Relaxed structures from a DFT study of interstitial W inside the layer in free-standing monolayer WSe2 (2H) under 2% biaxial compression

They can include metastable forms and reference structures, such as a clean host or a free molecule. Learned potentials proposed many of the starting structures, and made any amorphous part.

A slab (Se72W37, charge -2), relaxed in r2SCAN+rVV10:
109
Lattice="19.3992 0 0 -9.6996 16.8002 0 0 0 19" pbc="T T F"
Se 0.001 2.092 7.265
Se 6.46 1.863 7.643
Se 9.7 1.872 7.649
Se 12.941 1.863 7.642
Se 0.001 7.448 7.642
Se -3.234 7.475 7.641
Se 3.235 7.475 7.641
Se -7.947 15.774 7.587
Se 7.951 15.776 7.59
Se -1.658 4.634 7.716
Se 1.66 4.634 7.717
Se 4.869 4.67 7.654
Se 8.089 4.674 7.656
Se 11.312 4.674 7.655
Se 14.532 4.671 7.653
Se 6.479 7.482 7.67
Se 9.701 7.485 7.675
Se 12.922 7.482 7.67
Se -4.856 10.273 7.677
Se -1.619 10.264 7.658
Se 1.62 10.264 7.658
Se 4.858 10.273 7.676
Se 8.101 10.299 7.706
Se 11.3 10.299 7.706
Se -3.246 13.07 7.672
Se 0.001 13.063 7.651
Se 3.248 13.07 7.671
Se -4.863 15.883 7.725
Se -1.618 15.861 7.652
Se 1.619 15.861 7.651
Se 4.865 15.883 7.724
Se 3.182 1.863 7.76
Se 16.219 1.863 7.759
Se -6.493 13.076 7.762
Se 6.495 13.077 7.761
Se 9.701 13.123 7.813
W 0.004 0.172 8.802
W 9.7 0 9.334
W 8.078 2.796 9.339
W 11.323 2.796 9.339
W 0.001 5.61 9.343
W 3.299 5.639 9.35
W 6.476 5.604 9.348
W 9.7 5.605 9.348
W 12.925 5.604 9.348
W 16.102 5.639 9.349
W -1.61 8.39 9.341
W 1.611 8.39 9.341
W 0.001 11.198 9.341
W -1.609 13.993 9.346
W 1.611 13.993 9.346
W 6.495 0.013 9.353
W 12.906 0.013 9.352
W -1.368 2.722 9.364
W 1.369 2.722 9.364
W 4.899 2.829 9.354
W 14.502 2.83 9.354
W -4.837 8.397 9.355
W 4.839 8.397 9.354
W 8.088 8.411 9.371
W 11.313 8.411 9.371
W -6.455 11.177 9.393
W -3.226 11.199 9.357
W 3.227 11.199 9.356
W 6.457 11.178 9.392
W 9.701 11.205 9.428
W -4.821 13.998 9.399
W 4.822 13.998 9.398
W -6.496 16.74 9.44
W 6.496 16.741 9.44
W -8.058 14.051 9.495
W 8.06 14.05 9.495
Se 3.19 1.918 11
Se 9.701 1.87 11.021
Se 16.21 1.918 11.001
Se -1.647 4.67 10.999
Se 1.648 4.67 10.999
Se 4.871 4.677 11.047
Se 8.09 4.665 11.033
Se 11.311 4.665 11.033
Se 14.53 4.677 11.047
Se 0.001 7.453 11.038
Se 6.465 7.464 11.043
Se 12.936 7.463 11.043
Se -1.604 10.255 11.031
Se 1.606 10.255 11.031
Se 0.001 13.059 11.034
Se -1.594 15.865 11.033
Se 1.596 15.865 11.032
Se 6.477 1.873 11.054
Se 12.924 1.873 11.053
Se -3.221 7.474 11.053
Se 3.223 7.474 11.053
Se 9.7 7.458 11.051
Se -4.821 10.245 11.058
Se 4.822 10.246 11.057
Se 8.073 10.252 11.09
Se 11.327 10.252 11.09
Se -6.406 13.004 11.093
Se 6.407 13.004 11.092
Se -3.197 13.054 11.061
Se 3.199 13.054 11.06
Se 9.701 13.062 11.137
Se -4.763 15.884 11.065
Se 4.764 15.884 11.064
W 9.702 16.77 11.097
Se -7.657 15.658 11.547
Se 7.659 15.659 11.544
Se 0.001 2.225 11.735

A slab (Se72W37, charge -2), relaxed in HSE06:
109
Lattice="19.3288 0 0 -9.6644 16.7392 0 0 0 19" pbc="T T F"
Se 0.001 2.095 7.289
Se -7.911 15.714 7.605
Se 7.912 15.714 7.604
Se 6.436 1.859 7.656
Se 9.664 1.867 7.661
Se 12.893 1.859 7.655
Se -1.654 4.616 7.731
Se 1.655 4.615 7.732
Se 4.854 4.657 7.667
Se 8.06 4.66 7.668
Se 11.269 4.66 7.668
Se 14.475 4.657 7.666
Se -3.224 7.447 7.656
Se 0 7.421 7.656
Se 3.224 7.447 7.657
Se 6.455 7.458 7.685
Se 9.665 7.461 7.69
Se 12.874 7.459 7.685
Se -4.84 10.237 7.691
Se -1.614 10.226 7.672
Se 1.614 10.226 7.672
Se 4.841 10.236 7.692
Se 8.071 10.264 7.722
Se 11.258 10.264 7.722
Se -3.235 13.022 7.685
Se 0 13.015 7.664
Se 3.235 13.022 7.685
Se -4.845 15.825 7.738
Se -1.612 15.804 7.663
Se 1.612 15.804 7.663
Se 4.845 15.825 7.737
Se 3.169 1.857 7.776
Se 16.16 1.857 7.774
Se -6.47 13.03 7.778
Se 6.471 13.03 7.778
Se 9.665 13.077 7.831
W 0 0.167 8.812
W 9.665 0.002 9.342
W 8.05 2.788 9.348
W 11.279 2.788 9.347
W 6.471 0.014 9.361
W 12.858 0.014 9.36
W -1.367 2.712 9.375
W 1.367 2.711 9.377
W 4.881 2.824 9.364
W 14.448 2.824 9.363
W 0 5.59 9.353
W 3.29 5.617 9.361
W 6.455 5.587 9.358
W 9.665 5.587 9.358
W 12.875 5.587 9.357
W 16.039 5.617 9.36
W -4.821 8.369 9.365
W -1.605 8.359 9.351
W 1.605 8.359 9.351
W 4.821 8.369 9.366
W 8.058 8.382 9.383
W 11.271 8.382 9.383
W -6.432 11.139 9.405
W 6.432 11.138 9.405
W -3.214 11.158 9.367
W 0 11.157 9.35
W 3.215 11.158 9.367
W 9.665 11.167 9.442
W -4.801 13.947 9.41
W -1.604 13.943 9.355
W 1.605 13.943 9.355
W 4.802 13.947 9.409
W -8.027 13.997 9.509
W 8.028 13.997 9.509
W -6.465 16.683 9.452
W 6.466 16.683 9.451
Se 3.182 1.916 11.01
Se 9.665 1.864 11.025
Se 16.147 1.916 11.009
Se 8.062 4.649 11.039
Se 11.268 4.649 11.039
Se -1.642 4.652 11.005
Se 1.642 4.652 11.006
Se 0 7.425 11.044
Se -1.598 10.217 11.037
Se 1.599 10.217 11.037
Se 0 13.012 11.039
Se -1.588 15.809 11.037
Se 1.588 15.809 11.036
Se 6.454 1.868 11.058
Se 12.875 1.868 11.057
Se 4.858 4.663 11.054
Se 14.472 4.663 11.053
Se -3.211 7.446 11.059
Se 3.211 7.446 11.059
Se 6.441 7.438 11.051
Se 9.665 7.432 11.058
Se 12.888 7.438 11.05
Se -4.803 10.209 11.065
Se 4.803 10.209 11.065
Se 8.043 10.215 11.098
Se 11.286 10.215 11.098
Se -6.379 12.957 11.102
Se -3.183 13.007 11.067
Se 3.184 13.007 11.067
Se 6.38 12.957 11.101
Se 9.664 13.014 11.148
Se -4.74 15.827 11.072
Se 4.741 15.827 11.071
W 9.665 16.692 11.096
Se -7.613 15.6 11.546
Se 7.614 15.602 11.546
Se 0.001 2.216 11.711

A slab (Se72W37), relaxed in r2SCAN+rVV10:
109
Lattice="19.3992 0 0 -9.6996 16.8002 0 0 0 19" pbc="T T F"
Se 15.839 2.057 6.678
W 16.774 1.516 8.697
Se 13.037 1.841 8.833
Se -0.066 1.861 8.774
Se 3.199 1.89 8.816
Se 6.471 1.871 8.795
Se 9.737 1.858 8.801
Se 11.355 4.644 8.794
Se 14.623 4.59 8.833
Se 1.595 4.685 8.846
Se 4.843 4.675 8.807
Se 8.096 4.662 8.793
Se 12.959 7.438 8.801
Se -3.221 7.452 8.837
Se 3.228 7.47 8.83
Se 6.465 7.467 8.806
Se 9.71 7.458 8.793
Se -4.847 10.262 8.805
Se -1.613 10.263 8.826
Se 1.616 10.267 8.836
Se 4.845 10.27 8.83
Se 8.073 10.269 8.807
Se 11.315 10.261 8.795
Se -6.481 13.072 8.796
Se -3.235 13.068 8.807
Se 0.005 13.066 8.826
Se 6.44 13.077 8.845
Se 9.662 13.084 8.816
Se -8.105 15.88 8.808
Se -4.861 15.877 8.796
Se -1.611 15.866 8.805
Se 1.635 15.864 8.837
Se 8.055 15.928 8.774
Se -1.621 4.66 8.885
Se -0.005 7.457 8.852
Se 3.239 13.076 8.852
Se 4.853 15.873 8.885
W 3.218 0.01 10.487
W 6.462 0.005 10.483
W 9.702 0 10.5
W 19.38 0.011 10.52
W 14.715 2.705 10.493
W 1.58 2.815 10.528
W 4.852 2.804 10.487
W 8.102 2.795 10.48
W 11.357 2.79 10.492
W -3.224 5.599 10.546
W 3.236 5.6 10.516
W 6.477 5.596 10.488
W 9.721 5.588 10.478
W 12.961 5.569 10.492
W -4.849 8.398 10.5
W -1.619 8.408 10.53
W 1.618 8.403 10.527
W 4.856 8.396 10.511
W 8.092 8.393 10.488
W 11.33 8.386 10.48
W -3.24 11.204 10.501
W -0.005 11.203 10.52
W 3.231 11.197 10.527
W 6.468 11.198 10.516
W 9.697 11.196 10.487
W 12.927 11.202 10.483
W -4.862 14.007 10.485
W -1.624 14.004 10.501
W 1.609 13.999 10.53
W 8.052 14.024 10.528
W 11.3 14.008 10.486
W 3.239 16.793 10.546
W -0.001 5.606 10.564
W 4.844 13.998 10.564
W -1.586 2.853 10.66
W 6.436 16.747 10.66
Se 3.235 1.877 12.178
Se 6.477 1.871 12.169
Se 9.722 1.872 12.177
Se 12.994 1.886 12.181
Se 14.563 4.604 12.181
Se 1.634 4.664 12.225
Se 4.869 4.661 12.185
Se 8.103 4.66 12.168
Se 11.336 4.655 12.172
Se 12.939 7.445 12.177
Se -3.249 7.484 12.213
Se 0.003 7.492 12.227
Se 3.245 7.466 12.207
Se 6.485 7.456 12.183
Se 9.715 7.452 12.168
Se -4.864 10.272 12.182
Se -1.631 10.282 12.207
Se 1.611 10.27 12.214
Se 4.857 10.257 12.207
Se 8.097 10.253 12.185
Se 11.318 10.256 12.169
Se -6.478 13.069 12.171
Se -3.251 13.077 12.182
Se -0.021 13.072 12.207
Se 3.213 13.051 12.227
Se 6.477 13.054 12.225
Se 9.691 13.06 12.178
Se -8.081 15.866 12.18
Se -4.858 15.876 12.171
Se -1.628 15.876 12.182
Se 1.594 15.872 12.213
Se 0.038 1.847 12.264
Se 16.205 1.844 12.322
Se -1.627 4.751 12.315
Se 4.772 15.834 12.314
Se 8.119 15.844 12.264

A slab (Se72W37), relaxed in HSE06:
109
Lattice="19.3288 0 0 -9.6644 16.7392 0 0 0 19" pbc="T T F"
Se 15.791 2.044 6.678
W 16.711 1.513 8.7
Se 12.987 1.832 8.847
Se -0.062 1.855 8.791
Se 3.19 1.884 8.834
Se 6.447 1.864 8.815
Se 9.701 1.851 8.82
Se 8.065 4.646 8.812
Se 11.311 4.629 8.811
Se 14.571 4.577 8.847
Se 4.826 4.659 8.827
Se 6.441 7.441 8.827
Se 9.674 7.432 8.812
Se 12.912 7.413 8.82
Se -4.829 10.226 8.826
Se -1.607 10.227 8.848
Se 8.043 10.231 8.827
Se 11.274 10.224 8.815
Se -6.457 13.025 8.816
Se -3.223 13.021 8.828
Se 0.004 13.018 8.848
Se 9.627 13.036 8.834
Se -8.075 15.822 8.827
Se -4.843 15.819 8.816
Se -1.606 15.808 8.826
Se 8.027 15.867 8.791
Se -1.612 4.648 8.902
Se 1.591 4.672 8.864
Se -3.209 7.429 8.856
Se -0.004 7.434 8.872
Se 3.216 7.444 8.852
Se 1.609 10.231 8.858
Se 4.826 10.232 8.852
Se 3.225 13.026 8.872
Se 6.414 13.027 8.864
Se 1.627 15.804 8.856
Se 4.832 15.811 8.902
W 3.206 0.011 10.502
W 6.438 0.005 10.5
W 9.666 0 10.516
W 19.308 0.013 10.532
W 14.657 2.697 10.502
W 1.576 2.807 10.542
W 4.834 2.795 10.503
W 8.072 2.786 10.496
W 11.317 2.781 10.505
W 12.914 5.549 10.505
W 3.225 5.58 10.533
W 6.453 5.576 10.505
W 9.685 5.568 10.493
W -4.831 8.369 10.516
W -1.613 8.378 10.547
W 1.612 8.374 10.545
W 4.839 8.366 10.529
W 8.062 8.363 10.505
W 11.288 8.356 10.496
W -3.228 11.164 10.518
W -0.005 11.163 10.539
W 3.219 11.157 10.545
W 6.444 11.157 10.533
W 9.661 11.156 10.503
W 12.879 11.162 10.5
W 1.602 13.948 10.547
W -4.845 13.957 10.501
W -1.618 13.953 10.518
W 8.022 13.973 10.542
W 11.259 13.958 10.502
W -3.212 5.58 10.559
W 0.002 5.589 10.579
W 4.825 13.944 10.579
W 3.225 16.731 10.559
W -1.577 2.842 10.668
W 6.415 16.685 10.667
Se 3.223 1.871 12.189
Se 6.454 1.865 12.182
Se 9.688 1.867 12.187
Se 12.949 1.88 12.188
Se 1.628 4.647 12.236
Se 4.851 4.644 12.199
Se 8.074 4.644 12.18
Se 11.295 4.639 12.182
Se 14.511 4.585 12.188
Se 3.233 7.439 12.221
Se 6.462 7.429 12.197
Se 9.68 7.425 12.18
Se 12.892 7.416 12.187
Se -3.238 7.456 12.225
Se 0.003 7.465 12.241
Se -4.847 10.235 12.195
Se -1.626 10.245 12.221
Se 1.605 10.233 12.229
Se 4.839 10.22 12.221
Se 8.068 10.216 12.199
Se 11.277 10.219 12.182
Se -6.456 13.023 12.183
Se -3.24 13.03 12.196
Se -0.021 13.025 12.221
Se 3.201 13.005 12.242
Se 6.454 13.007 12.236
Se 9.656 13.014 12.189
Se -8.054 15.81 12.189
Se -4.841 15.819 12.183
Se -1.623 15.82 12.195
Se 1.588 15.816 12.225
Se 0.038 1.842 12.273
Se 16.146 1.838 12.322
Se -1.621 4.732 12.321
Se 4.756 15.778 12.321
Se 8.089 15.787 12.273

A slab (Se72W37, charge +2, net moment 2 μB), relaxed in HSE06:
109
Lattice="19.3288 0 0 -9.6644 16.7392 0 0 0 19" pbc="T T F"
Se -0.001 2.211 7.469
Se -7.755 15.635 7.473
Se 7.758 15.637 7.477
Se 6.451 1.867 7.809
Se 9.665 1.864 7.817
Se 12.878 1.867 7.809
Se -1.636 4.686 7.833
Se 1.636 4.685 7.833
Se 4.842 4.654 7.809
Se 8.057 4.652 7.817
Se 11.273 4.652 7.817
Se 14.488 4.654 7.809
Se 6.446 7.439 7.817
Se 9.665 7.437 7.817
Se 12.883 7.439 7.817
Se -3.224 7.452 7.814
Se 0 7.453 7.81
Se 3.225 7.452 7.814
Se -4.824 10.222 7.815
Se -1.608 10.232 7.816
Se 1.609 10.232 7.816
Se 4.825 10.222 7.814
Se 8.056 10.22 7.809
Se 11.274 10.22 7.81
Se -6.426 12.981 7.834
Se -3.211 13.015 7.811
Se 0.001 13.018 7.816
Se 3.212 13.015 7.81
Se 6.428 12.982 7.834
Se -4.792 15.815 7.834
Se -1.599 15.807 7.814
Se 1.6 15.808 7.815
Se 4.793 15.816 7.834
Se 3.22 1.86 7.86
Se 16.109 1.862 7.859
Se 9.666 13.02 7.859
W 0.003 0.007 8.33
W 6.468 0.013 9.504
W 9.665 0.004 9.505
W 12.862 0.013 9.504
W -1.545 2.792 9.502
W 1.545 2.791 9.502
W 4.853 2.803 9.504
W 8.054 2.793 9.505
W 11.275 2.793 9.505
W 14.476 2.803 9.504
W 0 5.602 9.503
W 3.245 5.597 9.504
W 6.445 5.58 9.505
W 9.665 5.58 9.505
W 12.884 5.58 9.505
W 16.085 5.597 9.504
W -1.609 8.375 9.504
W 1.61 8.375 9.504
W 4.835 8.369 9.505
W 8.056 8.369 9.505
W 11.274 8.368 9.505
W 14.495 8.369 9.505
W 6.442 11.133 9.504
W 9.665 11.136 9.504
W 12.888 11.132 9.505
W -3.217 11.16 9.505
W 0.001 11.161 9.505
W 3.218 11.16 9.505
W -4.815 13.94 9.504
W -1.608 13.948 9.505
W 1.609 13.948 9.505
W 4.816 13.94 9.504
W -8.022 14.004 9.503
W 8.025 14.004 9.502
W -6.478 16.685 9.502
W 6.478 16.687 9.502
W 0.003 0.007 10.653
Se 3.218 1.86 11.145
Se 16.111 1.861 11.146
Se 9.665 13.022 11.147
Se 6.45 1.867 11.2
Se 9.665 1.864 11.193
Se 12.88 1.867 11.2
Se -1.635 4.684 11.173
Se 1.635 4.683 11.173
Se 4.841 4.654 11.199
Se 8.057 4.652 11.193
Se 11.273 4.652 11.193
Se 14.489 4.654 11.199
Se 6.446 7.438 11.193
Se 9.665 7.437 11.193
Se 12.883 7.439 11.193
Se -3.224 7.452 11.195
Se 0 7.452 11.198
Se 3.225 7.451 11.195
Se -4.824 10.222 11.195
Se -1.608 10.232 11.194
Se 1.609 10.232 11.194
Se 4.825 10.223 11.195
Se 8.056 10.221 11.2
Se 11.274 10.221 11.2
Se -6.427 12.983 11.174
Se -3.212 13.015 11.199
Se 0.001 13.018 11.194
Se 3.213 13.015 11.198
Se 6.429 12.984 11.174
Se -4.794 15.816 11.173
Se -1.6 15.808 11.195
Se 1.601 15.808 11.195
Se 4.796 15.816 11.173
Se -0.001 2.205 11.531
Se -7.76 15.638 11.528
Se 7.763 15.64 11.525

A slab (Se72W37, charge +1, net moment 1 μB), relaxed in HSE06:
109
Lattice="19.3288 0 0 -9.6644 16.7392 0 0 0 19" pbc="T T F"
Se 0.003 2.11 7.664
Se -6.225 12.892 7.663
Se 6.228 12.892 7.664
Se 3.228 1.893 7.816
Se 6.45 1.862 7.816
Se 9.667 1.864 7.809
Se 12.883 1.862 7.816
Se 16.106 1.893 7.816
Se 8.06 4.646 7.809
Se 11.273 4.646 7.809
Se -1.63 4.726 7.807
Se 1.634 4.726 7.807
Se 4.845 4.659 7.808
Se 14.488 4.659 7.807
Se -3.211 7.444 7.799
Se 3.215 7.444 7.799
Se 6.442 7.425 7.808
Se 9.666 7.433 7.816
Se 12.891 7.425 7.808
Se 0.002 7.46 7.802
Se -4.775 10.171 7.807
Se -1.59 10.217 7.802
Se 1.594 10.217 7.802
Se 4.778 10.171 7.808
Se 8.028 10.208 7.817
Se 11.304 10.208 7.817
Se -3.143 12.998 7.807
Se 0.002 13.008 7.798
Se 3.146 12.998 7.807
Se 9.666 12.972 7.848
Se -8.009 15.832 7.848
Se -4.798 15.795 7.815
Se -1.594 15.812 7.807
Se 1.599 15.812 7.807
Se 4.804 15.794 7.816
Se 8.017 15.832 7.849
W 3.292 0.038 9.5
W 9.667 0.007 9.498
W 16.043 0.038 9.499
W 0.004 0.545 9.5
W 4.839 2.809 9.499
W 8.061 2.791 9.498
W 11.273 2.791 9.498
W 14.495 2.809 9.499
W -1.597 2.882 9.499
W 1.602 2.883 9.499
W -3.24 5.612 9.498
W 0.002 5.624 9.499
W 3.244 5.612 9.499
W 6.452 5.575 9.499
W 9.667 5.573 9.499
W 12.881 5.574 9.498
W -4.812 8.335 9.498
W 4.816 8.335 9.499
W -1.604 8.371 9.498
W 1.608 8.371 9.499
W 8.041 8.355 9.5
W 11.292 8.354 9.499
W -6.355 11.121 9.5
W -3.181 11.136 9.498
W 3.185 11.136 9.499
W 6.359 11.12 9.5
W 9.666 11.082 9.501
W 0.002 11.153 9.498
W -7.577 13.673 9.501
W 7.583 13.675 9.5
W -4.755 13.892 9.499
W -1.57 13.949 9.498
W 1.574 13.949 9.498
W 4.759 13.891 9.499
W 9.668 14.877 9.501
W -3.199 16.732 9.498
W 3.204 16.732 9.499
Se 3.228 1.894 11.183
Se 6.451 1.861 11.181
Se 9.667 1.864 11.188
Se 12.883 1.862 11.181
Se 16.105 1.894 11.183
Se 8.06 4.646 11.188
Se 11.273 4.646 11.188
Se -1.63 4.727 11.19
Se 1.634 4.727 11.191
Se 4.845 4.659 11.19
Se 14.488 4.659 11.19
Se -3.21 7.444 11.198
Se 3.214 7.444 11.198
Se 6.441 7.424 11.19
Se 9.667 7.432 11.182
Se 12.891 7.424 11.19
Se 0.002 7.461 11.195
Se -4.773 10.171 11.19
Se -1.59 10.218 11.194
Se 1.594 10.218 11.194
Se 4.777 10.171 11.191
Se 8.028 10.207 11.184
Se 11.305 10.207 11.183
Se -3.142 12.998 11.189
Se 0.002 13.008 11.198
Se 3.145 12.998 11.19
Se 9.665 12.971 11.155
Se -8.008 15.83 11.153
Se -4.797 15.794 11.182
Se -1.594 15.812 11.189
Se 1.599 15.812 11.189
Se 4.803 15.794 11.182
Se 8.015 15.832 11.152
Se 0.002 2.111 11.336
Se -6.221 12.892 11.337
Se 6.226 12.893 11.336

A slab (Se72W37), relaxed in HSE06:
109
Lattice="19.3288 0 0 -9.6644 16.7392 0 0 0 19" pbc="T T F"
Se 0 2.228 7.515
Se -7.739 15.628 7.515
Se 7.739 15.628 7.516
Se 6.446 1.866 7.811
Se 9.665 1.864 7.817
Se 12.883 1.866 7.811
Se -1.636 4.699 7.833
Se 1.637 4.699 7.833
Se 4.838 4.652 7.811
Se 8.056 4.652 7.817
Se 11.273 4.652 7.817
Se 14.491 4.652 7.811
Se 6.446 7.44 7.817
Se 9.665 7.439 7.817
Se 12.884 7.44 7.818
Se -3.224 7.456 7.812
Se 0 7.461 7.807
Se 3.225 7.456 7.812
Se -4.821 10.221 7.812
Se -1.607 10.233 7.814
Se 1.608 10.233 7.814
Se 4.821 10.222 7.812
Se 8.056 10.226 7.811
Se 11.273 10.226 7.811
Se -6.415 12.975 7.833
Se -3.204 13.011 7.807
Se 0 13.017 7.814
Se 3.204 13.011 7.807
Se 6.415 12.975 7.833
Se -4.779 15.809 7.833
Se -1.597 15.806 7.812
Se 1.597 15.806 7.812
Se 4.779 15.81 7.833
Se 3.213 1.856 7.854
Se 16.117 1.856 7.854
Se 9.665 13.031 7.854
W 0 0.004 8.37
W 6.476 0.009 9.502
W 9.665 0.001 9.502
W 12.853 0.009 9.502
W -1.558 2.815 9.501
W 1.559 2.815 9.501
W 4.844 2.798 9.502
W 8.054 2.793 9.502
W 11.275 2.793 9.502
W 14.486 2.798 9.502
W 0 5.62 9.502
W 3.245 5.607 9.502
W 6.445 5.58 9.502
W 9.665 5.581 9.502
W 12.884 5.58 9.502
W 16.084 5.607 9.502
W -4.831 8.372 9.502
W -1.609 8.379 9.502
W 1.609 8.379 9.502
W 4.832 8.372 9.502
W 8.056 8.371 9.502
W 11.274 8.37 9.502
W 6.433 11.129 9.502
W 9.665 11.148 9.502
W 12.897 11.128 9.502
W -3.214 11.158 9.502
W 0 11.161 9.502
W 3.214 11.159 9.502
W -4.798 13.932 9.502
W -1.605 13.946 9.502
W 1.605 13.946 9.502
W 4.799 13.932 9.502
W -8.008 13.984 9.501
W 8.008 13.984 9.501
W -6.449 16.684 9.501
W 6.449 16.684 9.501
W 0 0.004 10.624
Se 3.212 1.856 11.148
Se 16.117 1.856 11.148
Se 9.665 13.031 11.149
Se 6.446 1.866 11.192
Se 9.665 1.864 11.187
Se 12.883 1.866 11.192
Se -1.636 4.698 11.17
Se 1.637 4.698 11.17
Se 4.838 4.652 11.192
Se 8.056 4.652 11.188
Se 11.274 4.652 11.188
Se 14.492 4.651 11.192
Se 6.446 7.44 11.187
Se 9.665 7.439 11.188
Se 12.884 7.44 11.187
Se -3.224 7.455 11.192
Se 0 7.46 11.197
Se 3.225 7.455 11.192
Se -4.821 10.222 11.192
Se -1.607 10.233 11.19
Se 1.608 10.233 11.19
Se 4.822 10.222 11.192
Se 8.056 10.227 11.193
Se 11.273 10.226 11.193
Se -6.415 12.976 11.17
Se -3.205 13.011 11.197
Se 0 13.017 11.19
Se 3.205 13.011 11.197
Se 6.416 12.976 11.17
Se -4.78 15.81 11.17
Se -1.597 15.806 11.192
Se 1.597 15.806 11.192
Se 4.78 15.81 11.17
Se 0 2.225 11.485
Se -7.741 15.63 11.485
Se 7.741 15.63 11.485

A slab (Se72W37, charge -1, net moment 1 μB), relaxed in HSE06:
109
Lattice="19.3288 0 0 -9.6644 16.7392 0 0 0 19" pbc="T T F"
Se 0 2.147 7.399
Se -7.873 15.683 7.566
Se 7.873 15.683 7.566
Se 6.431 1.862 7.689
Se 9.665 1.865 7.685
Se 12.899 1.862 7.689
Se 4.837 4.647 7.691
Se 14.492 4.647 7.691
Se -1.633 4.652 7.746
Se 1.633 4.652 7.746
Se 8.055 4.654 7.69
Se 11.275 4.654 7.69
Se -3.222 7.449 7.685
Se 0 7.443 7.682
Se 3.223 7.449 7.685
Se 6.449 7.446 7.7
Se 9.665 7.448 7.701
Se 12.88 7.446 7.7
Se -4.834 10.231 7.7
Se -1.612 10.231 7.688
Se 1.613 10.231 7.688
Se 4.834 10.231 7.7
Se 8.066 10.246 7.721
Se 11.263 10.246 7.721
Se -3.226 13.019 7.695
Se 0 13.018 7.683
Se 3.227 13.019 7.695
Se -4.827 15.817 7.74
Se -1.608 15.806 7.682
Se 1.608 15.806 7.683
Se 4.828 15.817 7.74
Se 3.18 1.848 7.773
Se 16.149 1.848 7.773
Se -6.454 13.01 7.765
Se 6.454 13.01 7.765
Se 9.665 13.058 7.811
W 0 0.113 8.702
W 6.471 0.007 9.38
W 9.665 0 9.366
W 12.858 0.007 9.38
W -1.47 2.763 9.416
W 1.47 2.763 9.416
W 4.848 2.808 9.391
W 8.051 2.79 9.372
W 11.278 2.79 9.372
W 14.481 2.808 9.391
W 0 5.616 9.389
W 3.262 5.609 9.384
W 6.445 5.58 9.379
W 9.665 5.581 9.377
W 12.884 5.58 9.379
W 16.068 5.609 9.384
W -4.826 8.37 9.381
W -1.606 8.373 9.375
W 1.606 8.373 9.375
W 4.827 8.37 9.381
W 8.056 8.372 9.392
W 11.273 8.372 9.392
W 6.433 11.131 9.406
W 12.896 11.131 9.406
W -3.215 11.159 9.381
W 0 11.161 9.371
W 3.215 11.159 9.381
W 9.665 11.154 9.431
W -4.804 13.939 9.41
W -1.605 13.945 9.373
W 1.605 13.945 9.373
W 4.804 13.939 9.41
W -6.46 16.681 9.441
W 6.461 16.681 9.441
W -8.018 13.984 9.482
W 8.019 13.984 9.482
W 0 0.013 10.986
Se -1.64 4.693 11.049
Se 1.641 4.694 11.049
Se 3.198 1.877 11.052
Se 6.45 1.864 11.071
Se 9.665 1.861 11.052
Se 12.88 1.864 11.071
Se 16.131 1.877 11.052
Se 8.057 4.648 11.06
Se 11.272 4.648 11.06
Se 4.844 4.657 11.077
Se 14.486 4.657 11.077
Se 6.441 7.436 11.066
Se 9.665 7.431 11.071
Se 12.888 7.436 11.066
Se -3.218 7.455 11.072
Se 0 7.458 11.075
Se 3.218 7.455 11.072
Se -4.809 10.213 11.077
Se -1.603 10.23 11.06
Se 1.603 10.23 11.06
Se 4.809 10.213 11.077
Se 8.047 10.213 11.099
Se 11.282 10.213 11.099
Se -6.388 12.955 11.098
Se -3.191 13.009 11.079
Se 0 13.016 11.059
Se 3.191 13.008 11.079
Se 6.388 12.955 11.098
Se 9.665 13.012 11.119
Se -4.755 15.816 11.077
Se -1.591 15.806 11.061
Se 1.591 15.806 11.061
Se 4.756 15.816 11.077
Se -7.66 15.592 11.5
Se 7.661 15.592 11.5
Se 0 2.29 11.601
